Relaxed structures: P21/c Pd7Se2(001) on I41md NbAs(001)

2 cells of Pd7Se2(001) on 5 of NbAs(001), with [1-10] along [2-10]; the film is strained by +1.8% and −1.9% in the plane and +0.2% along its normal. The learned potential PET-MAD placed the film on the substrate, for up to three pairs of terminations. DFT then relaxed up to 6 Å on each side of the interface, with the rest of the substrate held and the rest of the film rigid, and the same atoms of each slab alone.

The interface (20 As, 20 Nb, 42 Pd and 12 Se atoms), relaxed in r2SCAN+rVV10:
94
Lattice="3.4535 6.9071 0 -6.9071 3.4535 0 0 0 38.4" pbc="T T F"
As -1.729 1.72 6.869
As -5.183 5.173 6.869
As -1.729 5.173 6.869
As 1.724 5.173 6.869
As -1.729 8.627 6.869
Nb -3.453 3.447 7.793
Nb 0 3.447 7.793
Nb -3.453 6.901 7.793
Nb 0 6.901 7.793
Nb -3.453 10.354 7.793
As 0.001 1.72 9.792
As -3.453 5.173 9.792
As 0.001 5.173 9.792
As -3.453 8.627 9.792
As 0.001 8.627 9.792
Nb -5.179 3.448 10.765
Nb -1.725 3.448 10.765
Nb -5.179 6.902 10.765
Nb -1.725 6.902 10.765
Nb 1.728 6.902 10.765
As -6.893 3.449 12.733
As -0.003 3.444 12.727
As -3.451 3.459 12.718
As -3.444 6.907 12.723
As 0.006 6.891 12.719
Nb -1.73 1.708 13.686
Nb -5.17 5.207 13.713
Nb -1.726 5.182 13.693
Nb 1.73 5.156 13.705
Nb -1.707 8.625 13.696
As -1.722 3.421 15.614
As -5.108 3.483 15.628
As 1.761 6.831 15.634
As -1.713 6.912 15.647
As 1.749 3.505 15.717
Nb 0.037 8.614 16.549
Nb -0.004 1.684 16.582
Nb -3.368 5.175 16.644
Nb -0.165 5.161 16.679
Nb -3.283 8.673 16.675
Pd 1.642 6.63 18.114
Pd -1.917 3.292 18.291
Pd -4.926 3.613 18.256
Pd 1.585 3.728 18.271
Pd -0.694 7.965 18.912
Se 0.219 1.843 19.075
Pd -3.102 5.673 19.196
Se -3.144 8.156 19.219
Pd -0.435 5.28 19.44
Pd -1.766 1.237 20.258
Pd -3.498 3.305 20.63
Pd 1.987 5.326 20.773
Pd 0.072 3.184 21.383
Se 0.031 6.814 21.531
Pd -1.934 8.335 21.498
Se -4.781 5.097 21.606
Pd -1.926 5.217 21.932
Pd -0.009 0.337 22.167
Pd -2.321 1.885 22.785
Pd -4.031 7.041 22.763
Pd -4.438 3.555 23.426
Pd 0.659 5.289 23.361
Se -1.277 3.787 23.893
Se -3.004 8.967 23.893
Pd 0.707 2.299 24.149
Pd -1.02 7.48 24.149
Pd -2.944 5.455 24.702
Pd 2.237 7.181 24.702
Pd -2.795 2.643 25.511
Pd -4.521 7.823 25.511
Pd -5.546 3.137 26.073
Pd -0.366 4.864 26.073
Se -4.838 5.508 26.322
Se 0.342 7.235 26.322
Pd -0.509 2.182 26.898
Pd -2.236 7.362 26.898
Pd -2.751 4.679 27.503
Pd 2.429 6.405 27.503
Pd -3.659 2.062 28.017
Pd 1.522 3.789 28.017
Pd -5.424 4.379 28.508
Pd -0.243 6.106 28.508
Se -1.056 3.557 28.96
Se -2.783 8.738 28.96
Pd -1.534 1.221 29.742
Pd -3.261 6.401 29.742
Pd -3.157 3.615 30.264
Pd 2.023 5.342 30.264
Pd 0.744 2.862 30.495
Pd -0.983 8.043 30.495
Pd -6.033 3.491 30.937
Pd -0.853 5.218 30.937
Se -4.383 5.178 31.648
Se 0.798 6.904 31.648

The strained slab of P21/c Pd7Se2(001) alone (42 Pd and 12 Se atoms), relaxed in r2SCAN+rVV10:
54
Lattice="3.4535 6.9071 0 -6.9071 3.4535 0 0 0 26.88" pbc="T T F"
Se -1.256 3.321 6.718
Se -2.99 8.497 6.724
Pd -3.422 4.314 7.024
Pd 1.758 6.054 7.025
Pd 1.071 3.124 7.67
Pd -0.658 8.307 7.667
Pd -5.938 3.551 8.049
Pd -0.754 5.279 8.049
Pd -1.396 1.603 8.404
Pd -3.122 6.775 8.407
Pd -3.14 3.624 9.518
Pd 2.038 5.345 9.516
Se -4.933 5.278 9.605
Se 0.252 7.008 9.6
Pd -0.091 3.32 10.155
Pd -1.817 8.499 10.154
Pd 0.04 0.444 10.661
Pd -1.682 5.627 10.661
Pd -4.039 6.95 11.25
Pd -2.314 1.771 11.25
Pd -4.397 3.615 11.964
Pd 0.785 5.34 11.965
Se -1.173 3.771 12.402
Se -2.9 8.951 12.402
Pd 0.811 2.283 12.659
Pd -0.915 7.463 12.659
Pd -2.839 5.438 13.212
Pd 2.341 7.165 13.212
Pd -2.691 2.626 14.021
Pd -4.417 7.806 14.021
Pd -5.442 3.12 14.583
Pd -0.261 4.847 14.583
Se -4.734 5.491 14.831
Se 0.446 7.218 14.831
Pd -0.405 2.165 15.408
Pd -2.132 7.346 15.408
Pd -2.647 4.662 16.012
Pd 2.533 6.389 16.012
Pd -3.554 2.046 16.527
Pd 1.626 3.772 16.527
Pd -5.319 4.362 17.018
Pd -0.139 6.089 17.018
Se -0.952 3.54 17.47
Se -2.679 8.721 17.47
Pd -1.43 1.204 18.251
Pd -3.157 6.385 18.251
Pd -3.053 3.598 18.774
Pd 2.127 5.325 18.774
Pd 0.848 2.846 19.005
Pd -0.879 8.026 19.005
Pd -5.929 3.474 19.447
Pd -0.749 5.201 19.447
Se -4.278 5.161 20.157
Se 0.902 6.888 20.157

The interface (20 As, 20 Nb, 42 Pd and 12 Se atoms), relaxed in r2SCAN+rVV10:
94
Lattice="3.4535 6.9071 0 -6.9071 3.4535 0 0 0 38.4" pbc="T T F"
As -1.729 1.72 6.956
As -5.183 5.173 6.956
As -1.729 5.173 6.956
As 1.724 5.173 6.956
As -1.729 8.627 6.956
Nb -3.453 3.447 7.88
Nb 0 3.447 7.88
Nb -3.453 6.901 7.88
Nb 0 6.901 7.88
Nb -3.453 10.354 7.88
As 0.001 1.72 9.879
As -3.453 5.173 9.879
As 0.001 5.173 9.879
As -3.453 8.627 9.879
As 0.001 8.627 9.879
Nb -5.179 3.448 10.852
Nb -1.725 3.448 10.852
Nb -5.179 6.902 10.852
Nb -1.725 6.902 10.852
Nb 1.728 6.902 10.852
As -3.447 3.44 12.807
As -0.002 3.437 12.807
As -3.455 6.895 12.808
As 0.001 6.896 12.806
As -3.452 10.349 12.808
Nb -1.727 1.709 13.785
Nb -5.182 5.17 13.769
Nb -1.724 5.159 13.771
Nb 1.723 5.172 13.768
Nb -1.722 8.62 13.771
As -5.155 3.459 15.732
As 1.72 3.466 15.742
As -1.711 6.867 15.719
As -1.732 3.436 15.758
As 1.725 6.881 15.763
Nb -3.423 8.618 16.618
Nb 0.021 1.702 16.716
Nb -3.448 5.204 16.707
Nb -0.036 8.597 16.707
Nb -0.004 5.158 16.773
Pd -1.902 1.891 18.744
Se 0.178 3.415 18.828
Pd 3.107 6.614 18.836
Pd -3.5 6.962 18.826
Se -1.704 8.695 18.829
Pd -2.006 4.715 18.896
Pd -5.161 4.897 18.881
Pd -0.132 6.729 18.985
Pd 1.441 4.941 20.29
Pd -3.767 3.147 20.377
Pd -0.876 2.853 21.139
Se -3.385 5.56 21.098
Se 1.834 7.28 21.111
Pd -2.583 8.057 21.181
Pd -6.093 4.003 21.618
Pd -0.921 5.663 21.584
Pd -5.213 6.566 22.329
Pd -0.018 8.225 22.341
Pd -2.811 4.034 22.978
Pd 2.375 5.779 22.996
Se -0.322 3.997 23.462
Se -2.029 9.169 23.457
Pd -0.994 1.609 23.728
Pd -2.721 6.789 23.728
Pd -5.147 4.597 24.281
Pd 0.033 6.324 24.281
Pd -3.579 2.258 25.09
Pd 1.601 3.985 25.09
Pd -1.675 4.304 25.651
Pd -3.402 9.484 25.651
Se -3.664 5.776 25.9
Se 1.517 7.503 25.9
Pd 0.038 2.098 26.348
Pd -1.689 7.279 26.348
Pd -4.789 3.754 27.047
Pd 0.391 5.481 27.047
Pd -2.445 2.43 27.639
Pd -4.171 7.61 27.639
Pd -2.589 5.291 28.144
Pd 2.591 7.018 28.144
Se -0.472 3.762 28.649
Se -2.199 8.942 28.649
Pd -5.607 5.578 28.831
Pd -0.426 7.304 28.831
Pd -3.878 3.504 29.892
Pd 1.302 5.23 29.892
Pd -1.457 2.074 30.25
Pd -3.183 7.254 30.25
Pd -6.542 3.348 30.59
Pd -1.362 5.075 30.59
Pd 1.105 2.714 31.341
Pd -0.621 7.894 31.341
Se -3.609 5.231 31.591
Se 1.572 6.958 31.591

The strained slab of P21/c Pd7Se2(001) alone (42 Pd and 12 Se atoms), relaxed in r2SCAN+rVV10:
54
Lattice="3.4535 6.9071 0 -6.9071 3.4535 0 0 0 26.88" pbc="T T F"
Se 0.199 3.677 6.771
Se -1.531 8.851 6.772
Pd -1.499 1.943 7.371
Pd -3.232 7.122 7.372
Pd -1.616 4.731 7.924
Pd -3.343 9.91 7.923
Pd -5.565 5.47 8.119
Pd -0.381 7.195 8.119
Pd -3.859 3.05 8.714
Pd 1.321 4.779 8.716
Se -3.443 5.486 9.352
Se 1.741 7.218 9.354
Pd -2.608 7.903 9.85
Pd -0.883 2.724 9.851
Pd -5.97 3.871 10.386
Pd -0.789 5.598 10.386
Pd -5.132 6.52 10.896
Pd 0.048 8.248 10.897
Pd -2.928 4.058 11.356
Pd 2.251 5.783 11.354
Se -0.305 3.87 12.054
Se -2.032 9.05 12.054
Pd -0.98 1.532 12.316
Pd -2.706 6.712 12.316
Pd -5.132 4.519 12.868
Pd 0.048 6.246 12.868
Pd -3.565 2.181 13.677
Pd 1.616 3.907 13.677
Pd -1.66 4.227 14.239
Pd -3.387 9.407 14.239
Se -3.649 5.699 14.488
Se 1.532 7.425 14.488
Pd 0.053 2.021 14.936
Pd -1.674 7.201 14.936
Pd -4.774 3.677 15.634
Pd 0.406 5.404 15.634
Pd -2.43 2.353 16.227
Pd -4.157 7.533 16.227
Pd -2.574 5.214 16.731
Pd 2.606 6.941 16.731
Se -0.458 3.685 17.237
Se -2.184 8.865 17.237
Pd -5.592 5.5 17.419
Pd -0.411 7.227 17.419
Pd -3.863 3.426 18.479
Pd 1.317 5.153 18.479
Pd -1.442 1.996 18.837
Pd -3.168 7.177 18.837
Pd -6.527 3.271 19.178
Pd -1.347 4.997 19.178
Pd 1.12 2.637 19.929
Pd -0.606 7.817 19.929
Se -3.594 5.154 20.178
Se 1.586 6.88 20.178
